Relaxed structures from a DFT study of Sb substituting for Si at the coincidence interface of Si-terminated CoSi2(111) with N-terminated WC-type TaN(0001)

They can include metastable forms and reference structures, such as a clean host or a free molecule. Learned potentials proposed many of the starting structures, and made any amorphous part.

A periodic cell (Co35N48SbSi69Ta36), relaxed in r2SCAN with the first 45 atoms held:
189
Lattice="9.3964 3.255 0 -7.5171 6.51 0 -0.7754 0.2275 25.0582" pbc="T T T"
Ta 1.243 6.477 20.294
Ta -1.62 7.061 20.345
Ta -4.402 7.584 20.32
Ta 0.317 9.251 20.282
Ta 0.34 1.654 20.4
Ta -2.516 2.176 20.389
Ta 5.021 3.206 20.403
Ta 2.19 3.766 20.399
Ta -0.641 4.386 20.411
Ta -3.502 4.877 20.402
Ta -6.312 5.417 20.385
Ta 4.037 5.917 20.4
N -1.221 1.073 21.616
N 5.325 4.849 21.649
N 1.466 8.096 21.562
N -2.223 3.815 21.657
N -5.101 4.271 21.656
N -0.349 6.086 21.668
N -5.903 7.038 21.727
N -1.121 8.677 21.718
N 3.455 2.626 21.77
N 0.604 3.313 21.799
N 2.375 5.402 21.755
N -3.159 6.54 21.75
Si 0.085 7.573 22.545
Si -4.241 7.507 22.83
Si 1.646 4.193 22.98
Si -0.588 0.895 23.198
Si -2.207 4.074 23.346
Si 5.314 4.475 23.313
Si 3.679 7.435 23.266
Co -2.213 6.383 23.612
Co -6.064 6.495 23.664
Co 6.92 2.899 23.793
Co 3.489 3.047 23.754
Co 1.75 6.306 23.801
Co -0.223 3.015 23.899
Co -4.011 3.235 24.411
Si -0.274 5.268 24.539
Si -4.089 5.486 24.519
Si 1.522 8.485 24.531
Si -2.158 1.924 24.7
Si 1.625 2.029 24.684
Si 3.479 5.184 24.723
Si -2.314 8.387 24.719
Si -1.388 6.016 0.978
Si 2.337 6.041 1.028
Si -5.218 6.056 0.988
Si 0.401 9.244 1.043
Si 0.467 2.766 1.105
Si 4.198 2.78 1.091
Si 6.058 5.916 1.453
Co -3.299 4.901 1.689
Co 0.455 4.949 1.771
Co 2.313 8.215 1.757
Co -1.411 1.626 1.892
Co 2.343 1.659 1.863
Co 4.149 4.909 1.927
Co -1.472 8.145 1.861
Si 0.472 0.58 2.647
Si -1.398 3.851 2.608
Si -3.33 7.05 2.623
Si 0.448 7.104 2.571
Si 4.164 7.138 2.608
Si 2.28 3.826 2.65
Si 6.067 3.771 2.677
Si -3.315 4.905 4.071
Si 0.441 4.91 4.1
Si 2.32 8.198 4.098
Si -1.454 1.622 4.184
Si 2.306 1.656 4.156
Si 4.164 4.91 4.202
Si -1.467 8.151 4.153
Co 0.456 7.089 4.842
Co -1.432 3.802 4.887
Co 2.285 3.809 4.948
Co 6.034 3.801 4.945
Co -3.356 7.06 4.914
Co 4.197 7.124 4.885
Co 0.441 0.582 4.965
Si -1.43 5.994 5.546
Si 2.317 6.014 5.638
Si 6.063 5.991 5.647
Si 4.163 2.719 5.727
Si -5.225 6.003 5.746
Si 0.427 9.246 5.651
Si 0.426 2.727 5.751
Si 0.459 7.12 7.121
Si -1.436 3.764 7.16
Si 2.284 3.781 7.203
Si 6.043 3.767 7.202
Si -3.391 7.116 7.192
Si 4.169 7.101 7.152
Si 0.431 0.577 7.254
Co -1.447 6.029 7.789
Co 6.046 5.949 7.937
Co 2.337 6.007 7.938
Co 0.417 9.238 7.952
Co 4.135 2.716 8.122
Co 0.438 2.752 8.201
Co -5.248 5.987 8.162
Si -3.271 4.923 8.38
Si 0.421 5.002 8.448
Si 4.096 4.865 8.581
Si -1.48 8.132 8.735
Si -1.429 1.587 8.766
Si 2.235 8.101 8.82
Si 2.312 1.645 8.935
Si -1.55 5.921 10.058
Si 2.207 5.832 10.242
Si 0.332 9.174 10.158
Si 4.137 2.737 10.44
Sb 5.883 5.763 10.361
Si -5.501 6.096 10.419
Si 0.422 2.347 10.484
Co -3.561 4.919 10.522
Co 0.272 4.556 10.559
Co -1.427 8.045 11.065
Co -1.491 1.386 11.193
Co 1.929 7.949 11.167
Co 2.43 1.637 11.562
Si -1.647 3.863 11.609
Co 3.882 4.996 11.627
Si -3.267 6.802 11.621
Si 0.174 6.482 11.673
Si 4.027 7.277 11.67
Si 6.002 3.606 12.043
Si 1.786 3.869 12.141
Si -7.469 6.619 12.294
N -1.282 8.733 13.13
N -1.226 1.057 13.173
N 3.258 2.682 13.246
N 5.3 4.76 13.178
N 2.484 5.259 13.185
N -6.065 7.101 13.194
N 1.604 8.252 13.157
N -2.143 3.817 13.252
N -5.026 4.327 13.305
N -0.286 6.027 13.271
N -3.147 6.489 13.289
N 0.649 3.303 13.373
Ta -2.515 2.162 14.517
Ta -3.451 4.865 14.541
Ta 4.065 5.912 14.527
Ta 1.28 6.54 14.516
Ta -1.581 7.075 14.527
Ta -4.442 7.584 14.533
Ta 0.281 9.216 14.534
Ta 0.286 1.677 14.599
Ta 4.936 3.205 14.555
Ta -0.624 4.375 14.572
Ta -6.256 5.417 14.572
Ta 2.179 3.786 14.687
N -1.282 1.094 16.024
N -2.206 3.789 16.02
N -5.022 4.316 16.019
N 5.305 4.867 16.015
N 2.508 5.436 16.044
N -0.315 5.986 16.011
N -3.15 6.502 16.009
N -5.979 7.059 16.041
N 1.557 8.14 16.009
N -1.278 8.679 16.012
N 3.424 2.683 16.062
N 0.601 3.265 16.09
Ta 1.239 6.511 17.436
Ta -1.587 7.048 17.439
Ta 0.294 9.226 17.432
Ta 0.29 1.631 17.484
Ta -2.526 2.172 17.462
Ta 4.997 3.25 17.467
Ta 2.177 3.794 17.505
Ta -0.652 4.345 17.48
Ta -3.465 4.872 17.463
Ta -6.279 5.418 17.458
Ta 4.062 5.96 17.47
Ta -4.405 7.58 17.456
N 1.551 8.134 18.846
N -1.261 1.105 18.886
N 3.442 2.704 18.907
N 0.608 3.269 18.928
N -2.216 3.807 18.921
N -5.043 4.328 18.912
N 5.313 4.866 18.915
N 2.494 5.409 18.895
N -0.34 5.976 18.872
N -3.156 6.493 18.884
N -5.978 7.043 18.9
N -1.268 8.674 18.869

A periodic cell (Co35N48SbSi69Ta36), relaxed in r2SCAN with the first 45 atoms held:
189
Lattice="9.3964 3.255 0 -7.5171 6.51 0 -0.7754 0.2275 25.0582" pbc="T T T"
Ta 1.243 6.477 20.294
Ta -1.62 7.061 20.345
Ta -4.402 7.584 20.32
Ta 0.317 9.251 20.282
Ta 0.34 1.654 20.4
Ta -2.516 2.176 20.389
Ta 5.021 3.206 20.403
Ta 2.19 3.766 20.399
Ta -0.641 4.386 20.411
Ta -3.502 4.877 20.402
Ta -6.312 5.417 20.385
Ta 4.037 5.917 20.4
N -1.221 1.073 21.616
N 5.325 4.849 21.649
N 1.466 8.096 21.562
N -2.223 3.815 21.657
N -5.101 4.271 21.656
N -0.349 6.086 21.668
N -5.903 7.038 21.727
N -1.121 8.677 21.718
N 3.455 2.626 21.77
N 0.604 3.313 21.799
N 2.375 5.402 21.755
N -3.159 6.54 21.75
Si 0.085 7.573 22.545
Si -4.241 7.507 22.83
Si 1.646 4.193 22.98
Si -0.588 0.895 23.198
Si -2.207 4.074 23.346
Si 5.314 4.475 23.313
Si 3.679 7.435 23.266
Co -2.213 6.383 23.612
Co -6.064 6.495 23.664
Co 6.92 2.899 23.793
Co 3.489 3.047 23.754
Co 1.75 6.306 23.801
Co -0.223 3.015 23.899
Co -4.011 3.235 24.411
Si -0.274 5.268 24.539
Si -4.089 5.486 24.519
Si 1.522 8.485 24.531
Si -2.158 1.924 24.7
Si 1.625 2.029 24.684
Si 3.479 5.184 24.723
Si -2.314 8.387 24.719
Si 7.916 2.792 1.044
Si -5.227 6.108 0.985
Si -1.4 6.067 0.987
Si 2.329 6.094 1.025
Si 0.458 2.834 1.095
Si 4.198 2.831 1.085
Si 6.035 5.999 1.459
Co -3.319 4.974 1.704
Co 0.441 5.014 1.779
Co 2.305 8.271 1.758
Co -1.43 1.711 1.875
Co 2.335 1.728 1.85
Co 4.142 4.969 1.921
Co -1.467 8.217 1.865
Si 0.458 0.658 2.605
Si -1.416 3.936 2.619
Si 2.268 3.904 2.629
Si -3.335 7.135 2.592
Si 0.443 7.174 2.587
Si 4.149 7.205 2.625
Si 6.064 3.858 2.674
Si 2.293 1.796 4.142
Si -3.336 5.037 4.079
Si 0.417 5.051 4.109
Si 2.309 8.311 4.098
Si -1.461 1.79 4.165
Si 4.164 5.056 4.195
Si -1.447 8.309 4.162
Co 0.41 0.717 4.893
Co -1.468 3.962 4.899
Co 2.274 3.969 4.914
Co 6.056 3.995 4.947
Co -3.336 7.216 4.856
Co 0.451 7.229 4.871
Co 4.185 7.241 4.91
Si 4.167 2.898 5.63
Si -1.447 6.148 5.588
Si -5.223 6.164 5.63
Si -3.344 2.914 5.735
Si 0.411 2.89 5.687
Si 7.939 2.889 5.659
Si 2.303 6.144 5.683
Si 0.446 7.275 7.145
Si -3.37 7.351 7.126
Si 0.359 0.78 7.177
Si -1.442 4 7.175
Si 2.281 4.013 7.192
Si 6.069 4.071 7.204
Si 4.132 7.281 7.178
Co 4.2 3.007 7.929
Co -1.455 6.244 7.854
Co -5.273 6.275 7.925
Co 0.421 2.938 8.028
Co 7.909 2.931 7.966
Co 2.281 6.165 8.021
Co -3.365 2.988 8.145
Si -3.332 5.215 8.367
Si 0.369 5.164 8.723
Si 2.228 8.318 8.711
Si -1.465 8.352 8.711
Si -1.472 1.809 8.773
Si 2.361 1.925 8.814
Si 4.124 5.157 8.796
Si -5.255 5.811 10.047
Si 4.402 3.103 10.082
Si -1.532 6.212 10.121
Si 0.219 3.127 10.189
Si 0.336 9.29 10.212
Si 2.219 6.099 10.333
Si 6.033 5.833 10.404
Co -3.379 4.837 10.483
Co 2.228 8.256 11.046
Co -1.322 1.655 11.102
Co 0.193 5.141 11.06
Co -1.575 8.329 11.129
Co 4.078 4.973 11.372
Sb 1.032 0.956 11.528
Co 3.113 2.292 11.512
Si -1.717 3.916 11.648
Si -3.311 6.793 11.642
Si 4.254 7.211 11.617
Si 0.292 7.273 11.991
Si 1.796 4.014 12.147
Si 6.479 3.804 12.267
N -1.385 1.071 13.146
N -0.241 5.982 13.112
N 1.496 8.057 13.085
N -1.267 8.701 13.117
N 5.305 4.734 13.156
N 0.689 3.242 13.345
N -2.155 3.797 13.297
N -5.024 4.279 13.286
N 2.493 5.239 13.251
N -3.156 6.452 13.306
N 3.381 2.643 13.357
N -6.042 7.002 13.4
Ta -6.299 5.35 14.532
Ta 4.07 5.876 14.528
Ta 1.285 6.455 14.526
Ta -1.563 7.029 14.508
Ta 0.31 9.188 14.506
Ta 0.251 1.619 14.588
Ta -2.533 2.167 14.559
Ta 4.971 3.187 14.576
Ta -0.611 4.34 14.56
Ta -3.459 4.837 14.559
Ta -4.412 7.539 14.578
Ta 2.197 3.735 14.696
N -1.287 1.069 16.026
N -2.199 3.779 16.033
N -5.033 4.296 16.015
N 5.306 4.847 16.039
N -0.317 5.948 16.012
N -3.141 6.475 16.023
N -5.99 7.027 16.042
N 1.548 8.105 15.999
N -1.259 8.644 16.011
N 3.441 2.66 16.082
N 0.595 3.232 16.08
N 2.512 5.396 16.056
Ta -6.283 5.398 17.45
Ta 1.24 6.488 17.438
Ta -1.582 7.029 17.438
Ta 0.297 9.204 17.427
Ta 0.289 1.611 17.48
Ta -2.525 2.156 17.473
Ta 5.003 3.23 17.475
Ta 2.179 3.772 17.507
Ta -0.649 4.325 17.479
Ta -3.467 4.855 17.469
Ta 4.061 5.942 17.474
Ta -4.406 7.561 17.465
N 1.552 8.122 18.845
N -1.259 1.095 18.885
N 3.444 2.695 18.91
N 0.608 3.258 18.927
N -2.215 3.801 18.922
N -5.046 4.318 18.912
N 5.313 4.856 18.919
N 2.494 5.396 18.895
N -0.339 5.965 18.873
N -3.154 6.483 18.886
N -5.98 7.03 18.899
N -1.263 8.662 18.869

A slab (Co35N48SbSi69Ta36), relaxed in r2SCAN with the first 45 atoms held:
189
Lattice="9.3964 3.255 0 -7.5171 6.51 0 0 0 36.38" pbc="T T F"
Ta 7.834 2.741 13.385
Ta 1.243 6.477 13.397
Ta -1.62 7.061 13.447
Ta -4.402 7.584 13.423
Ta 0.34 1.654 13.502
Ta 5.021 3.206 13.506
Ta 2.19 3.766 13.502
Ta -0.641 4.386 13.514
Ta -3.502 4.877 13.504
Ta 6.88 5.431 13.491
Ta 4.037 5.917 13.502
Ta 3.084 8.672 13.487
N -1.221 1.073 14.719
N 1.466 8.096 14.665
N -2.223 3.815 14.759
N 5.325 4.849 14.752
N -0.349 6.086 14.77
N -5.903 7.038 14.83
N 4.295 7.526 14.759
N -1.121 8.677 14.821
N 3.455 2.626 14.873
N 0.604 3.313 14.901
N 2.375 5.402 14.858
N -3.159 6.54 14.853
Si 0.085 7.573 15.648
Si -4.241 7.507 15.932
Si 1.646 4.193 16.083
Si -0.588 0.895 16.301
Si -2.207 4.074 16.448
Si 5.314 4.475 16.415
Si 3.679 7.435 16.369
Co -2.213 6.383 16.715
Co -6.064 6.495 16.767
Co 6.92 2.899 16.895
Co 3.489 3.047 16.857
Co 1.75 6.306 16.904
Co -0.223 3.015 17.001
Co 5.385 6.49 17.513
Si -0.274 5.268 17.642
Si -4.089 5.486 17.621
Si 1.522 8.485 17.634
Si -2.158 1.924 17.802
Si 5.203 1.877 17.822
Si 1.625 2.029 17.787
Si 3.479 5.184 17.825
N 1.542 0.548 6.513
N 6.242 2.172 6.504
N 3.427 2.716 6.516
N 0.609 3.262 6.521
N -2.211 3.803 6.524
N 8.124 4.349 6.513
N 5.307 4.886 6.523
N 2.492 5.427 6.514
N -0.333 5.969 6.507
N -3.156 6.51 6.512
N 4.364 7.598 6.519
N 1.545 8.142 6.5
Ta 3.112 1.078 7.578
Ta 0.295 1.626 7.587
Ta 7.812 2.709 7.564
Ta 4.995 3.249 7.584
Ta 2.178 3.792 7.588
Ta -0.644 4.336 7.591
Ta -3.465 4.875 7.592
Ta 6.874 5.423 7.594
Ta 4.058 5.961 7.593
Ta 1.237 6.503 7.567
Ta -1.587 7.045 7.571
Ta 3.113 8.674 7.578
N 1.546 0.539 9.144
N 6.243 2.166 9.133
N 3.429 2.708 9.148
N 8.127 4.347 9.144
N 2.493 5.413 9.145
N -0.334 5.957 9.137
N -3.154 6.499 9.143
N 1.551 8.132 9.128
N 0.609 3.253 9.154
N -2.212 3.794 9.157
N 5.308 4.878 9.156
N 4.368 7.585 9.152
Ta 7.815 2.714 10.536
Ta 1.236 6.502 10.54
Ta -1.587 7.046 10.549
Ta 3.113 1.078 10.553
Ta 0.297 1.63 10.57
Ta 4.996 3.251 10.568
Ta 2.177 3.79 10.571
Ta -0.647 4.336 10.576
Ta -3.468 4.873 10.576
Ta 6.873 5.427 10.578
Ta 4.056 5.958 10.577
Ta 3.114 8.673 10.558
N 1.54 0.534 12.001
N -1.255 1.105 11.991
N 6.249 2.165 11.976
N 3.439 2.707 12.006
N 0.612 3.267 12.024
N -2.214 3.808 12.03
N 5.311 4.867 12.024
N 2.49 5.401 11.996
N -0.342 5.971 11.979
N -3.158 6.495 11.992
N 4.35 7.582 12.02
N 1.55 8.13 11.952
Si -2.169 6.249 19.149
Si 7.144 2.965 19.21
Si -5.999 6.284 19.151
Si 1.559 6.266 19.194
Si -0.304 3.001 19.267
Si 3.429 3.008 19.251
Si 5.28 6.142 19.615
Co -4.084 5.126 19.862
Co 1.535 8.434 19.932
Co 1.575 1.887 20.029
Co 5.277 1.867 20.04
Co -0.326 5.183 19.952
Co 3.378 5.133 20.094
Co 7.213 5.121 20.058
Si -0.298 0.806 20.794
Si -2.175 4.086 20.782
Si 1.505 4.055 20.807
Si -4.097 7.278 20.79
Si -0.328 7.331 20.777
Si 3.386 7.357 20.782
Si 5.302 4.003 20.851
Si 1.549 1.886 22.335
Si 5.302 1.874 22.347
Si -4.09 5.138 22.259
Si -0.331 5.154 22.297
Si 1.542 8.408 22.287
Si 3.413 5.135 22.378
Si 7.181 5.133 22.362
Co -0.333 0.799 23.085
Co 5.295 4.046 23.121
Co -2.216 4.064 23.066
Co 1.53 4.055 23.092
Co -4.094 7.284 23.077
Co -0.319 7.314 23.073
Co 3.425 7.328 23.068
Si -5.978 6.225 23.846
Si -2.204 6.225 23.835
Si 1.549 6.228 23.85
Si 5.302 6.233 23.84
Si -0.344 2.97 23.852
Si 3.409 2.951 23.857
Si 7.186 2.964 23.854
Si -0.335 0.796 25.39
Si 1.542 4.048 25.382
Si 5.299 4.042 25.412
Si -2.209 4.051 25.382
Si -4.096 7.305 25.388
Si -0.327 7.301 25.382
Si 3.424 7.303 25.383
Co -5.975 6.217 26.144
Co -2.21 6.222 26.135
Co 5.307 6.217 26.142
Co -0.331 2.965 26.155
Co 3.412 2.961 26.16
Co 7.185 2.958 26.151
Co 1.548 6.211 26.152
Si 1.542 1.87 26.949
Si 5.302 1.875 26.932
Si -4.09 5.132 26.917
Si -0.335 5.132 26.94
Si 3.428 5.131 26.942
Si 7.185 5.13 26.927
Si 1.549 8.382 26.931
Si -0.334 2.961 28.446
Si 3.421 2.96 28.449
Si 7.184 2.959 28.446
Si -5.975 6.218 28.444
Si -2.208 6.216 28.438
Si 1.548 6.215 28.444
Si 5.302 6.213 28.444
Co 1.542 1.849 29.242
Co 5.294 1.876 29.222
Co -4.09 5.13 29.203
Co -0.351 5.143 29.233
Co 3.447 5.139 29.235
Co 7.191 5.135 29.216
Co 1.547 8.372 29.221
Si -2.232 4.041 29.845
Si 3.434 7.319 29.85
Si -0.354 0.769 29.857
Si 5.329 4.035 29.852
Si -4.079 7.282 29.852
Si -0.341 7.323 29.854
Sb 1.546 4.044 30.439

A slab (Co35N48SbSi69Ta36), relaxed in r2SCAN with the first 45 atoms held:
189
Lattice="9.3964 3.255 0 -7.5171 6.51 0 0 0 36.38" pbc="T T F"
Ta 7.834 2.741 13.385
Ta 1.243 6.477 13.397
Ta -1.62 7.061 13.447
Ta -4.402 7.584 13.423
Ta 0.34 1.654 13.502
Ta 5.021 3.206 13.506
Ta 2.19 3.766 13.502
Ta -0.641 4.386 13.514
Ta -3.502 4.877 13.504
Ta 6.88 5.431 13.491
Ta 4.037 5.917 13.502
Ta 3.084 8.672 13.487
N -1.221 1.073 14.719
N 1.466 8.096 14.665
N -2.223 3.815 14.759
N 5.325 4.849 14.752
N -0.349 6.086 14.77
N -5.903 7.038 14.83
N 4.295 7.526 14.759
N -1.121 8.677 14.821
N 3.455 2.626 14.873
N 0.604 3.313 14.901
N 2.375 5.402 14.858
N -3.159 6.54 14.853
Si 0.085 7.573 15.648
Si -4.241 7.507 15.932
Si 1.646 4.193 16.083
Si -0.588 0.895 16.301
Si -2.207 4.074 16.448
Si 5.314 4.475 16.415
Si 3.679 7.435 16.369
Co -2.213 6.383 16.715
Co -6.064 6.495 16.767
Co 6.92 2.899 16.895
Co 3.489 3.047 16.857
Co 1.75 6.306 16.904
Co -0.223 3.015 17.001
Co 5.385 6.49 17.513
Si -0.274 5.268 17.642
Si -4.089 5.486 17.621
Si 1.522 8.485 17.634
Si -2.158 1.924 17.802
Si 5.203 1.877 17.822
Si 1.625 2.029 17.787
Si 3.479 5.184 17.825
Sb 4.988 3.261 5.013
N 6.172 2.229 6.403
N 3.515 2.74 6.411
N 5.291 4.789 6.415
N 1.542 0.553 6.508
N 0.615 3.243 6.517
N -2.222 3.796 6.519
N 8.044 4.315 6.479
N 2.555 5.364 6.479
N -0.324 5.972 6.504
N -3.137 6.588 6.478
N 4.38 7.586 6.515
N 1.539 8.126 6.498
Ta 1.279 6.468 7.543
Ta 3.093 1.086 7.583
Ta 0.242 1.608 7.559
Ta 2.165 3.776 7.592
Ta -0.645 4.338 7.583
Ta -3.454 4.931 7.566
Ta 6.863 5.442 7.596
Ta 4.071 5.976 7.595
Ta -1.564 7.045 7.577
Ta 3.113 8.676 7.571
Ta 0.3 9.198 7.571
Ta 4.993 3.252 7.793
N 1.548 0.536 9.144
N -1.263 1.094 9.135
N 3.42 2.706 9.141
N 5.31 4.886 9.148
N 2.486 5.421 9.135
N -0.34 5.955 9.139
N -3.156 6.493 9.135
N 1.553 8.14 9.13
N -1.265 8.669 9.128
N 0.608 3.26 9.154
N -2.207 3.793 9.156
N 4.361 7.587 9.151
Ta 7.82 2.715 10.536
Ta 1.232 6.505 10.534
Ta -1.588 7.041 10.549
Ta 0.3 1.631 10.563
Ta 4.996 3.252 10.595
Ta 2.173 3.793 10.57
Ta -0.648 4.337 10.575
Ta -3.469 4.869 10.569
Ta 6.877 5.429 10.576
Ta 4.053 5.962 10.575
Ta -4.407 7.583 10.552
Ta 3.114 8.674 10.557
N 1.539 0.535 12
N -1.254 1.105 11.988
N 3.435 2.707 12.01
N 0.612 3.267 12.022
N -2.214 3.808 12.028
N 5.312 4.871 12.027
N 2.489 5.402 11.992
N -0.342 5.971 11.978
N -3.158 6.494 11.989
N 4.349 7.582 12.018
N 1.55 8.13 11.951
N -1.265 8.672 11.981
Si 7.141 2.968 19.209
Si -5.999 6.291 19.151
Si -2.166 6.251 19.151
Si 1.56 6.269 19.191
Si -0.305 3.005 19.266
Si 3.428 3.011 19.252
Si 5.275 6.15 19.617
Co -4.085 5.139 19.866
Co 1.534 8.438 19.927
Co 1.572 1.896 20.032
Co 5.275 1.872 20.042
Co -0.319 5.183 19.955
Co 3.376 5.136 20.098
Co 7.205 5.125 20.055
Si -0.302 0.811 20.786
Si -2.177 4.094 20.771
Si 1.508 4.058 20.828
Si -4.102 7.293 20.806
Si -0.33 7.335 20.77
Si 3.383 7.364 20.776
Si 5.295 4.008 20.863
Si 1.549 1.892 22.336
Si 5.296 1.881 22.345
Si -4.094 5.16 22.257
Si -0.322 5.153 22.295
Si 1.539 8.412 22.273
Si 3.408 5.135 22.379
Si 7.167 5.131 22.355
Co -2.22 4.072 23.047
Co -0.339 0.801 23.074
Co 5.279 4.043 23.147
Co 1.542 4.051 23.133
Co -4.099 7.312 23.108
Co -0.323 7.32 23.064
Co 3.423 7.335 23.059
Si -0.354 2.973 23.825
Si 7.183 2.967 23.84
Si -5.985 6.232 23.831
Si -2.206 6.23 23.814
Si 1.549 6.24 23.831
Si 5.3 6.242 23.816
Si 3.411 2.961 23.953
Si -0.335 0.808 25.377
Si 5.296 4.034 25.427
Si -2.217 4.056 25.355
Si 1.554 4.057 25.418
Si -4.105 7.321 25.405
Si -0.34 7.311 25.371
Si 3.425 7.308 25.371
Co -0.341 2.98 26.119
Co 7.197 2.96 26.142
Co -5.984 6.218 26.134
Co -2.223 6.221 26.11
Co 1.541 6.238 26.134
Co 5.31 6.219 26.115
Co 3.417 2.964 26.311
Si 1.518 1.869 26.889
Si 5.324 1.872 26.891
Si -4.099 5.126 26.886
Si 7.194 5.138 26.893
Si -0.346 5.151 26.896
Si 3.419 5.163 26.883
Si 1.547 8.391 26.919
Si -0.284 3.007 28.416
Si 7.179 2.972 28.436
Si -5.968 6.225 28.431
Si -2.276 6.247 28.41
Si 1.542 6.213 28.43
Si 5.31 6.152 28.416
Co 1.714 1.983 29.128
Co 5.13 1.977 29.131
Co 3.424 4.932 29.123
Co -2.12 1.895 29.177
Co -4.132 5.045 29.168
Co -0.396 5.215 29.181
Co 1.546 8.389 29.203
Si -0.192 0.873 29.791
Si -2.216 4.053 29.796
Si 1.435 4.124 29.816
Si 5.419 4.106 29.815
Si 3.417 7.139 29.783
Si -4.103 7.176 29.811
Si -0.475 7.393 29.791
